Relaxed structures from a DFT study of these cases:
- W on Ga's site with added H near the interface of amorphous HfO2 on amorphous InGa3Zn2O8
- W on Ga's site near the interface of amorphous HfO2 on amorphous InGa3Zn2O8

They can include metastable forms and reference structures, such as a clean host or a free molecule. Learned potentials proposed many of the starting structures, and made any amorphous part.

A periodic cell (Ga29Hf40In10O160WZn20, charge +1, net moment 2 μB), relaxed in HSE06:
260
Lattice="11 0 0 0 11 0 0 0 25.96" pbc="T T T"
O 6.245 8.428 0.004
Ga 0.775 4.959 0.118
O 0.572 1.392 0.45
Ga 1.774 9.394 0.582
O 4.285 10.925 0.622
O 4.472 5.782 0.704
Zn 4.793 1.815 0.938
O 10.192 5.9 0.898
O 0.455 8.131 0.863
O 3.387 8.46 0.938
In 9.735 2.47 1.108
O 7.713 10.007 1.274
O 1.751 5.658 1.568
O 7.145 5.863 1.65
Zn 7.302 0.884 1.659
Zn 7.05 8.003 1.788
Zn 2.575 3.822 1.936
In 9.757 9.853 1.862
Zn 5.69 4.547 1.952
O 0.977 10.386 1.966
O 3.134 1.941 2.052
O 6.241 2.61 2.05
Ga 4.465 9.775 2.115
Ga 1.376 1.286 2.189
Ga 0.463 6.859 2.284
O 9.002 7.855 2.344
O 0.699 3.121 2.441
O 9.308 0.913 2.521
O 8.916 3.769 2.541
Ga 8.859 5.666 2.481
In 3.453 6.773 2.462
O 5.733 0.09 2.881
O 5.241 8.105 2.863
O 4.007 4.655 3.029
O 1.695 7.876 3.227
Zn 7.497 2.969 3.547
O 10.527 5.839 3.514
O 3.28 10.246 3.455
Zn 4.022 1.078 3.682
Ga 1.448 9.712 3.765
Ga 0.165 4.136 3.903
O 10.274 9.683 4.028
O 1.13 0.786 4.091
O 8.048 6.164 4.167
Ga 6.686 10.679 4.36
In 9.022 7.985 4.522
In 10.013 0.824 4.572
O 3.65 6.663 4.652
O 7.1 8.948 4.686
Ga 3.444 4.622 4.778
Ga 5.529 7.85 4.751
O 6.378 3.731 4.852
O 10.245 2.979 5.029
O 1.623 4.624 4.955
O 7.961 0.852 5.074
O 3.543 2.334 5.054
Ga 7.189 5.241 5.457
O 1.563 9.196 5.595
O 5.56 0.326 5.694
Ga 2.724 7.842 5.75
O 6.043 6.566 5.946
In 1.887 1.42 5.988
O 4.401 8.689 6.033
Zn 5.092 2.891 6.115
O 9.735 7.86 6.482
O 10.937 0.437 6.557
O 3.93 4.526 6.57
Zn 10.974 9.35 6.678
Ga 7.16 0.681 6.839
Ga 10.351 3.499 6.787
O 8.21 4.844 6.909
Zn 1.729 5.089 6.936
Ga 4.628 10.259 6.886
O 10.773 5.236 7.221
Zn 4.628 6.256 7.163
O 3.052 0.143 7.294
O 1.181 2.951 7.273
O 6.345 2.254 7.449
O 2.503 6.923 7.386
O 8.496 10.673 7.722
O 9.299 2.397 7.776
W 9.286 6.401 7.79
O 6.046 10.446 8.077
Ga 9.995 0.698 8.182
O 7.652 7.522 8.39
In 7.689 3.545 8.563
O 0.477 9.857 8.597
Ga 7.558 9.347 8.773
Ga 2.267 10.367 8.79
Zn 1.777 2.723 9.03
Zn 5.479 1.457 9.053
O 4.632 6.423 9.09
O 3.855 2.881 9.196
O 3.54 9.079 9.235
O 8.893 5.123 9.331
Ga 2.744 7.245 9.321
O 10.369 7.261 9.329
Ga 4.233 4.632 9.719
O 2.41 5.434 9.776
O 2 0.767 9.915
O 7.198 1.954 9.942
O 10.072 1.003 10.026
O 6.208 4.492 9.979
In 6.568 6.649 10.085
Ga 10.78 8.903 10.052
O 8.921 9.574 10.193
O 6.415 8.913 10.369
O 4.759 0.51 10.515
O 1.526 8.03 10.598
Ga 4.74 9.704 10.613
Ga 9.698 6.139 10.663
Ga 8.436 0.985 10.912
O 1.327 3.094 10.855
In 3.392 1.948 11.119
Zn 0.598 0.496 11.176
O 8.259 7.015 11.316
Zn 6.976 3.335 11.496
Ga 1.886 4.838 11.504
O 3.758 4.13 11.567
Ga 7.912 8.949 11.649
O 10.894 5.212 11.681
O 5.423 6.585 11.892
O 0.118 9.648 11.859
O 8.618 2.467 12.04
In 10.533 3.09 12.166
O 4.37 9.24 12.319
O 7.663 10.962 12.252
Ga 1.196 8.07 12.46
Ga 4.963 5.041 12.633
O 2.068 6.334 12.807
O 3.101 1.091 12.931
O 0.244 1.25 12.958
O 6.087 3.702 13.145
Zn 5.698 8.044 13.158
O 1.408 3.796 13.33
O 10.599 7.428 13.368
O 7.554 8.521 13.371
Zn 10.402 10.447 13.476
Zn 3.434 10.233 13.585
O 9.818 4.102 13.903
Hf 0.202 5.548 13.894
O 2.124 8.618 14.056
Hf 7.345 0.682 14.195
Hf 1.892 2.06 14.167
O 4.279 5.256 14.345
Zn 8.959 7.704 14.435
Hf 3.155 6.912 14.696
O 8.897 10.638 14.755
O 4.925 7.888 14.93
O 5.7 1.803 14.99
Hf 5.349 3.761 15.228
O 0.326 10.503 15.16
O 8.531 2.078 15.278
O 1.618 5.708 15.345
O 6.149 10.423 15.26
O 3.045 10.841 15.383
O 3.213 2.882 15.509
O 10.005 5.92 15.615
O 7.078 4.857 15.654
O 0.719 1.933 15.803
Hf 8.947 4.097 15.755
Hf 9.998 0.815 16.089
O 8.036 7.874 16.116
Hf 1.554 9.39 16.179
Hf 4.696 0.553 16.34
Hf 6.188 8.67 16.402
O 2.729 7.657 16.589
O 10.986 8.054 16.793
O 10.951 4.005 16.984
Hf 0.58 6.107 17.049
Hf 1.889 2.967 17.197
O 5.298 3.961 17.226
O 4.759 9.742 17.489
O 9.966 10.367 17.534
O 5.492 7.146 17.607
O 6.053 1.154 17.72
O 8.445 4.249 17.728
O 3.522 1.736 17.849
Hf 9.094 8.461 17.788
O 9.598 1.825 17.86
Hf 6.8 5.497 17.861
O 2.135 10.08 17.902
O 2.124 4.829 17.999
O 7.354 9.553 18.004
Hf 3.659 8.054 18.431
O 1.093 1.761 18.637
O 8.205 6.784 18.692
Hf 5.276 2.754 18.886
Hf 10.088 3.62 18.883
O 10.747 5.732 18.905
O 1.687 7.542 19.059
Hf 10.171 0.44 19.239
Hf 2.701 0.454 19.349
Hf 6.559 10.984 19.331
O 6.17 4.633 19.548
O 3.838 6.363 19.617
O 10.095 8.378 19.581
O 6.967 2.057 19.869
Hf 1.779 5.631 19.916
O 4.666 0.93 20.009
O 3.485 9.419 20.018
O 8.462 10.801 20.132
O 0.827 10.72 20.181
O 0.757 3.905 20.333
O 8.898 4.485 20.278
O 9.939 2.065 20.447
O 4.153 3.427 20.454
Hf 9.426 6.467 20.451
Hf 0.876 8.732 20.551
O 6.204 9.797 20.973
O 2.373 1.561 21.159
Hf 4.702 5.324 21.203
Hf 7.553 3.344 21.289
O 0.373 6.759 21.299
O 8.066 7.694 21.343
Hf 0.596 2.313 21.544
O 2.655 5.632 21.742
Hf 8.145 9.636 21.833
Hf 4.413 9.077 21.861
Hf 4.194 2.024 22.044
O 6.581 4.948 22.044
O 5.27 7.206 21.976
O 10.294 9.462 21.968
O 2.295 8.459 22.078
O 6.197 2.2 22.526
O 9.073 5.71 22.491
O 4.245 10.988 22.544
O 8.69 2.82 22.895
O 4.183 3.991 22.914
Hf 7.197 6.723 22.951
Hf 1.637 6.813 23.07
O 0.521 3.485 23.159
O 0.42 0.973 23.272
O 7.105 8.776 23.447
O 8.681 10.762 23.494
Hf 9.667 4.351 23.813
Hf 10.68 10.182 23.774
O 0.388 8.256 24.008
O 4.203 8.933 24.016
O 3.15 1.744 24.057
Hf 7.095 2.257 24.406
O 3.065 6.363 24.414
O 0.259 5.836 24.457
O 5.744 6.007 24.46
Hf 3.899 10.868 24.565
O 6.082 0.365 24.713
Hf 1.254 2.187 24.718
O 8.406 6.788 24.721
Hf 4.128 4.526 24.79
O 8.02 4.021 24.976
O 1.88 10.369 24.999
Hf 7.481 9.966 25.123
O 5.412 3.058 25.405
Hf 10.161 7.419 25.384
Hf 4.595 7.496 25.378
O 10.661 3.535 25.527
O 9.601 9.462 25.489
O 2.329 3.839 25.635
Zn 7.227 5.576 25.749
O 8.243 1.39 25.872

A periodic cell (Ga29HHf40In10O160WZn20, charge +4), relaxed in r2SCAN:
261
Lattice="11 0 0 0 11 0 0 0 25.96" pbc="T T T"
Ga 0.825 4.989 0.187
O 0.583 1.325 0.482
Ga 1.867 9.424 0.562
O 4.259 10.959 0.634
O 4.555 5.792 0.776
O 0.679 8.058 0.792
Zn 4.822 1.833 0.933
O 10.193 5.901 0.925
O 3.443 8.456 1.015
In 9.769 2.46 1.115
O 7.784 9.814 1.336
Zn 7.321 0.797 1.619
O 1.766 5.698 1.686
O 7.295 6.011 1.71
Zn 6.988 7.995 1.694
In 9.879 9.954 1.7
Zn 2.641 3.843 1.91
Zn 5.735 4.56 1.88
O 3.189 1.958 2.11
O 6.238 2.653 2.097
Ga 4.49 9.789 2.086
O 1.048 10.349 2.059
Ga 1.434 1.303 2.19
O 0.72 3.093 2.439
Ga 0.454 7.004 2.382
Ga 8.996 5.589 2.502
In 3.518 6.697 2.51
O 9.687 8.001 2.498
O 9.347 0.852 2.555
O 8.921 3.723 2.573
O 5.83 0.102 2.791
O 5.262 8.103 2.893
O 4.086 4.589 3.073
O 10.634 5.774 3.548
O 1.768 7.898 3.526
O 3.413 10.321 3.506
Zn 7.486 2.94 3.563
Zn 4.142 1.164 3.697
Ga 0.225 4.089 3.909
Ga 1.604 9.863 3.866
O 1.206 0.854 4.153
O 8.247 6.198 4.251
Ga 6.76 10.755 4.293
In 9.107 8.103 4.487
In 10.038 0.895 4.604
O 10.33 9.797 4.589
Ga 5.647 7.964 4.71
O 7.202 9.036 4.685
Ga 3.49 4.463 4.833
O 3.651 6.445 4.779
O 10.196 2.994 5.04
O 6.54 3.711 5.01
O 1.669 4.449 5.024
O 7.965 0.917 5.111
O 3.679 2.453 5.116
Ga 7.245 5.287 5.449
Ga 2.538 7.774 5.485
O 5.516 0.334 5.579
O 1.753 9.406 5.704
O 6.168 6.663 5.857
O 4.353 8.592 5.947
In 1.977 1.527 6.041
Zn 5.222 2.913 6.237
O 9.883 7.817 6.537
Zn 0.027 9.62 6.526
O 10.994 0.691 6.721
Ga 4.566 10.22 6.718
Ga 7.144 0.586 6.822
Ga 10.422 3.357 6.811
O 4.072 4.521 6.847
Zn 4.564 6.487 6.839
Zn 1.581 5.131 6.888
O 10.538 5.213 6.967
O 8.034 5.091 7.227
O 2.2 6.942 7.207
O 3.116 0.196 7.331
O 1.237 3.105 7.309
O 6.413 2.147 7.526
W 9.233 6.499 7.601
O 8.51 10.663 7.784
O 6.037 10.31 7.901
O 9.324 2.485 7.953
O 7.729 7.523 8.145
Ga 9.968 0.719 8.322
O 0.408 9.837 8.579
Ga 7.498 9.309 8.733
In 7.652 3.425 8.8
O 4.471 6.58 8.764
Ga 2.223 10.404 8.762
Ga 4.136 4.561 8.891
Zn 5.424 1.361 9.019
Zn 1.687 2.689 9.091
O 3.769 2.743 9.116
Ga 2.654 7.164 9.072
O 9.975 6.491 9.204
O 3.259 8.987 9.378
O 5.989 4.546 9.463
O 2.393 5.326 9.584
O 1.916 0.809 9.878
In 6.212 6.589 9.979
O 7.038 1.881 10.15
Ga 10.726 9.079 10.126
O 9.903 0.785 10.191
O 6.326 8.796 10.221
O 8.905 9.19 10.153
O 1.067 7.671 10.309
O 4.659 0.337 10.378
H 0.645 6.808 10.517
O 8.72 4.011 10.648
Ga 4.637 9.553 10.635
O 0.886 3.105 10.758
Ga 9.345 5.717 10.884
Ga 8.23 0.787 11.04
In 3.505 1.888 11.101
O 7.966 6.809 11.088
Zn 0.659 0.675 11.277
Ga 1.76 4.69 11.39
O 3.463 3.926 11.65
O 10.985 5.519 11.609
Zn 7.177 3.335 11.739
Ga 7.797 8.712 11.661
O 5.122 6.555 11.764
O 0.313 9.66 11.838
In 10.213 3.017 12.157
O 7.539 10.551 12.192
O 4.348 9.184 12.365
O 8.345 1.93 12.542
Ga 4.696 4.975 12.487
Ga 1.117 8.107 12.65
O 2.887 0.984 12.815
O 2.048 6.447 12.773
O 0.091 1.273 12.999
O 5.952 3.769 13.034
Zn 5.613 7.873 13.177
O 1.205 3.79 13.275
O 7.505 8.119 13.349
O 10.511 7.506 13.399
Zn 10.368 10.428 13.473
Zn 3.444 10.23 13.634
O 9.559 4.296 13.674
Hf 0.16 5.566 13.828
Hf 7.386 0.769 14.13
Hf 1.842 2.089 14.136
O 2.103 8.669 14.147
O 4.22 5.284 14.271
Zn 8.905 7.546 14.556
Hf 3.125 6.92 14.716
O 8.864 10.64 14.731
O 5.732 1.865 14.93
O 4.885 7.898 14.956
O 0.314 10.517 15.133
Hf 5.313 3.819 15.177
O 6.123 10.445 15.202
O 8.557 2.117 15.295
O 1.575 5.693 15.29
O 3.184 2.921 15.426
O 3.034 10.91 15.386
O 7.054 4.893 15.57
O 9.986 5.914 15.557
Hf 8.891 4.129 15.718
O 0.7 1.955 15.776
Hf 9.991 0.825 16.088
O 7.98 7.807 16.197
Hf 1.504 9.405 16.206
Hf 4.726 0.592 16.297
Hf 6.179 8.733 16.384
O 2.665 7.641 16.611
O 10.944 8.055 16.771
O 10.95 4.033 16.961
Hf 0.596 6.123 17.033
Hf 1.892 2.995 17.174
O 5.279 4.015 17.171
O 4.767 9.809 17.491
O 10.023 10.38 17.538
O 5.462 7.213 17.607
O 6.075 1.215 17.693
O 8.428 4.303 17.681
O 3.533 1.784 17.823
Hf 6.79 5.594 17.832
Hf 9.089 8.486 17.814
O 9.591 1.845 17.862
O 2.148 10.085 17.915
O 2.138 4.854 17.983
O 7.375 9.623 17.97
Hf 3.651 8.105 18.425
O 1.097 1.8 18.628
O 8.193 6.822 18.737
Hf 5.294 2.817 18.842
Hf 10.076 3.651 18.857
O 10.741 5.758 18.884
O 1.676 7.568 19.057
Hf 10.178 0.472 19.248
Hf 6.564 0.029 19.306
Hf 2.719 0.489 19.328
O 6.129 4.735 19.491
O 3.841 6.426 19.626
O 10.101 8.399 19.592
O 6.976 2.119 19.872
Hf 1.795 5.658 19.907
O 4.687 0.965 19.997
O 3.479 9.456 20.032
O 8.462 10.834 20.132
O 0.843 10.762 20.184
O 0.757 3.935 20.329
O 8.889 4.513 20.268
O 4.173 3.45 20.432
O 9.927 2.103 20.468
Hf 9.445 6.478 20.456
Hf 0.9 8.767 20.546
O 6.212 9.79 20.93
O 2.401 1.58 21.165
Hf 4.745 5.345 21.155
Hf 7.634 3.318 21.326
O 0.388 6.767 21.306
O 8.097 7.693 21.382
Hf 0.624 2.344 21.531
O 2.682 5.622 21.735
Hf 8.145 9.645 21.808
Hf 4.434 9.077 21.85
O 10.306 9.492 21.942
Hf 4.241 2.033 21.998
O 6.627 4.939 22.025
O 5.294 7.2 22.009
O 2.321 8.455 22.078
O 4.302 10.998 22.54
O 6.247 2.187 22.572
O 9.098 5.689 22.558
O 4.232 3.988 22.898
O 8.743 2.786 22.963
Hf 7.214 6.716 22.967
Hf 1.662 6.801 23.047
O 0.584 3.488 23.184
O 0.452 0.987 23.28
O 7.059 8.799 23.426
O 8.695 10.742 23.506
Hf 10.71 10.192 23.739
Hf 9.737 4.33 23.847
O 0.404 8.26 23.973
O 4.173 8.933 24.027
O 3.202 1.778 24.077
Hf 7.146 2.243 24.429
O 3.084 6.316 24.433
O 0.302 5.834 24.5
O 5.783 5.987 24.512
Hf 3.952 10.89 24.547
Hf 1.299 2.162 24.733
O 6.132 0.344 24.77
Hf 4.164 4.488 24.759
O 8.411 6.92 24.776
O 1.919 10.421 25.001
O 8.089 4.013 25.057
Hf 7.509 9.906 25.091
O 5.471 3.054 25.431
Hf 10.239 7.427 25.392
Hf 4.57 7.476 25.357
O 9.689 9.502 25.518
O 10.742 3.529 25.572
O 2.384 3.839 25.72
Zn 7.317 5.606 25.777
O 8.274 1.327 25.945
O 6.18 8.479 25.938

A periodic cell (Ga29HHf40In10O160WZn20), relaxed in r2SCAN:
261
Lattice="11 0 0 0 11 0 0 0 25.96" pbc="T T T"
Ga 0.848 4.835 0.148
O 0.618 1.305 0.387
Ga 1.794 9.335 0.536
O 4.481 5.733 0.713
O 4.264 10.98 0.657
O 0.574 7.978 0.771
O 10.23 5.778 0.899
O 3.437 8.451 0.91
Zn 4.734 1.886 0.97
In 9.736 2.407 1.068
O 7.624 9.996 1.279
O 7.152 5.826 1.581
Zn 7.232 0.872 1.679
O 1.802 5.472 1.658
Zn 7.027 7.92 1.67
In 9.748 9.876 1.751
O 1.012 10.322 1.937
Zn 5.69 4.569 2.045
Ga 1.384 1.261 2.14
O 6.179 2.607 2.13
O 9.019 7.819 2.076
Ga 4.489 9.763 2.094
O 3.131 2.011 2.179
Ga 0.486 6.74 2.241
O 0.567 2.998 2.401
Ga 8.854 5.508 2.392
In 3.447 6.753 2.434
O 9.322 0.856 2.469
O 8.846 3.651 2.514
Zn 2.604 3.829 2.692
O 5.233 8.061 2.842
O 5.731 0.059 2.995
O 1.68 7.804 3.166
O 4.223 4.9 3.362
O 10.498 5.755 3.472
O 3.32 10.133 3.488
Zn 7.517 2.816 3.623
Zn 4.025 0.998 3.708
Ga 1.484 9.614 3.733
Ga 0.139 4.066 3.874
O 7.971 6.077 4.027
O 10.218 9.613 3.95
O 1.157 0.711 4.071
In 8.893 7.979 4.179
In 10.073 0.771 4.513
Ga 6.717 10.681 4.476
O 1.864 4.332 4.551
Ga 5.412 7.861 4.71
O 7.063 8.912 4.715
O 8.009 1.002 4.924
O 3.512 6.92 4.886
O 10.228 2.995 5.061
O 6.61 3.582 5.092
O 3.672 2.008 5.25
Ga 3.457 5.055 5.15
Ga 7.239 5.226 5.452
O 1.562 9.249 5.605
O 5.952 6.47 5.761
O 9.772 7.07 5.822
O 5.872 0.279 5.995
In 1.909 1.25 6.026
Zn 5.072 2.913 6.166
Ga 2.784 8.031 6.158
O 4.595 8.702 6.367
O 10.849 0.336 6.573
Ga 7.477 1.136 6.774
Ga 10.459 3.381 6.836
O 4.072 4.548 6.831
Zn 0.085 9.336 6.829
Ga 4.772 10.389 7.138
O 8.051 5.215 7.193
O 1.099 2.697 7.317
O 3.055 0.021 7.401
Zn 5.749 7.272 7.449
W 9.322 6.715 7.463
O 9.109 2.308 7.589
O 6.339 2.366 7.57
O 10.544 5.082 7.595
H 9.812 8.512 7.553
O 2.089 7.464 7.766
O 8.347 10.788 7.782
O 7.607 7.721 8.069
Ga 9.966 0.636 8.245
Zn 1.004 5.946 8.404
O 5.83 10.413 8.628
In 7.745 3.623 8.677
Ga 4.235 4.687 8.754
O 0.472 9.947 8.792
O 4.62 6.709 8.896
Ga 7.516 9.45 8.855
Zn 1.811 2.689 9.037
Ga 2.282 10.406 8.963
Zn 5.494 1.578 9.172
O 3.81 2.895 9.16
O 10.235 6.952 9.309
O 6.051 4.653 9.529
Ga 2.932 7.441 9.5
O 2.467 5.498 9.648
O 3.528 9.225 9.621
O 2.023 0.848 10.028
O 9.927 1.046 10.078
O 7.206 2.079 10.089
Ga 10.775 8.756 10.082
O 8.976 9.369 10.161
In 6.287 6.604 10.301
O 6.461 8.784 10.443
O 8.876 4.18 10.481
O 1.407 7.861 10.63
O 1.117 3.202 10.744
Ga 9.563 5.886 10.742
Ga 4.955 9.918 10.686
O 4.917 0.739 10.791
Ga 8.309 0.932 11.023
Zn 0.525 0.483 11.147
In 3.388 2.008 11.242
O 8.136 6.867 11.194
Ga 1.869 4.812 11.444
Zn 7.236 3.465 11.57
O 3.563 4.023 11.724
O 0.006 5.366 11.715
Ga 7.966 8.813 11.691
O 5.022 6.713 11.936
O 0.139 9.63 11.88
In 10.28 3.15 12.01
O 7.65 10.681 12.201
O 4.621 9.434 12.414
O 8.346 2.093 12.521
Ga 1.18 8.047 12.516
Ga 4.719 5.075 12.585
O 10.988 1.306 12.827
O 2.833 0.946 12.944
O 2.143 6.323 12.852
O 6.259 4.17 12.976
Zn 5.728 8.091 13.237
O 1.303 3.734 13.333
O 10.626 7.432 13.429
O 7.632 8.248 13.389
Zn 10.393 10.421 13.472
Zn 3.492 10.229 13.641
O 9.72 4.205 13.808
Hf 0.263 5.529 13.885
Hf 7.409 0.799 14.081
Hf 1.563 1.948 14.1
O 2.151 8.633 14.066
O 4.313 5.23 14.427
Zn 8.952 7.464 14.553
O 5.724 2.026 14.685
Hf 3.196 6.922 14.732
O 8.935 10.684 14.719
O 4.932 7.943 14.991
Hf 5.78 4.013 15.051
O 0.555 10.82 15.055
O 8.453 2.142 15.337
O 6.13 10.614 15.276
O 1.672 5.669 15.383
O 3.024 2.44 15.501
O 3.321 10.572 15.542
O 7.355 5.072 15.597
O 10.081 5.961 15.62
O 0.377 2.229 15.742
Hf 9.157 4.082 15.812
Hf 9.941 0.861 16.097
Hf 4.601 1 16.105
O 7.953 7.892 16.159
Hf 1.577 9.472 16.151
Hf 6.17 8.869 16.443
O 2.704 7.677 16.612
O 0.001 8.122 16.697
O 5.42 3.939 17.025
Hf 1.827 3.005 17.146
O 10.965 4.134 17.065
Hf 0.694 6.223 17.09
O 10.119 10.391 17.485
O 5.942 1.205 17.603
O 5.481 7.181 17.559
O 8.446 4.271 17.72
Hf 9.141 8.501 17.735
Hf 6.858 5.627 17.803
O 9.517 1.84 17.872
O 3.494 1.883 17.886
O 4.945 9.705 17.945
O 7.499 9.706 17.902
O 2.146 10.104 17.893
O 2.191 4.831 18.018
Hf 3.687 8.074 18.441
O 1.042 1.791 18.548
O 8.243 6.85 18.677
Hf 5.272 2.843 18.795
Hf 10.058 3.649 18.9
O 10.752 5.77 18.909
O 1.652 7.515 18.983
Hf 10.061 0.419 19.241
Hf 6.4 10.94 19.212
Hf 2.668 0.509 19.307
O 6.081 4.764 19.419
O 10.134 8.448 19.536
O 3.832 6.449 19.671
O 6.912 2.096 19.781
Hf 1.776 5.622 19.925
O 4.622 0.935 19.986
O 3.241 9.418 20.093
O 8.351 10.817 20.111
O 0.767 10.799 20.171
O 0.728 3.9 20.323
O 8.857 4.531 20.265
O 9.856 2.083 20.442
O 4.174 3.445 20.419
Hf 9.459 6.507 20.441
Hf 0.963 8.782 20.508
O 6.125 9.75 20.916
O 2.359 1.601 21.123
Hf 4.73 5.321 21.177
Hf 7.597 3.266 21.262
O 0.398 6.795 21.264
O 8.047 7.694 21.303
Hf 0.552 2.276 21.516
O 2.649 5.602 21.749
Hf 8.089 9.638 21.792
Hf 4.356 9.049 21.856
O 10.256 9.478 21.915
Hf 4.202 2.005 21.985
O 6.627 4.907 21.977
O 5.278 7.187 21.992
O 2.254 8.451 22.154
O 6.217 2.14 22.483
O 9.124 5.723 22.475
O 4.221 10.963 22.515
O 8.702 2.79 22.893
O 4.223 3.961 22.886
Hf 7.218 6.696 22.925
O 0.486 3.459 23.112
Hf 1.596 6.77 23.072
O 0.421 0.923 23.217
O 7.141 8.737 23.446
O 8.657 10.76 23.478
Hf 10.648 10.142 23.729
Hf 9.671 4.349 23.822
O 3.161 1.707 24.017
O 0.274 8.191 23.959
O 4.232 8.915 24
Hf 7.096 2.202 24.377
O 5.74 5.96 24.42
O 3.058 6.346 24.403
O 0.271 5.781 24.493
Hf 3.909 10.854 24.551
O 6.048 0.32 24.672
Hf 1.259 2.147 24.662
O 8.405 6.668 24.718
Hf 4.115 4.468 24.768
O 1.898 10.291 24.945
O 8.032 3.936 24.994
Hf 7.467 9.964 25.119
Hf 4.588 7.445 25.335
O 5.418 3.009 25.389
Hf 10.141 7.355 25.409
O 10.665 3.46 25.496
O 2.31 3.801 25.458
O 9.597 9.44 25.506
Zn 7.162 5.466 25.703
O 8.2 1.29 25.856
O 6.24 8.399 25.906
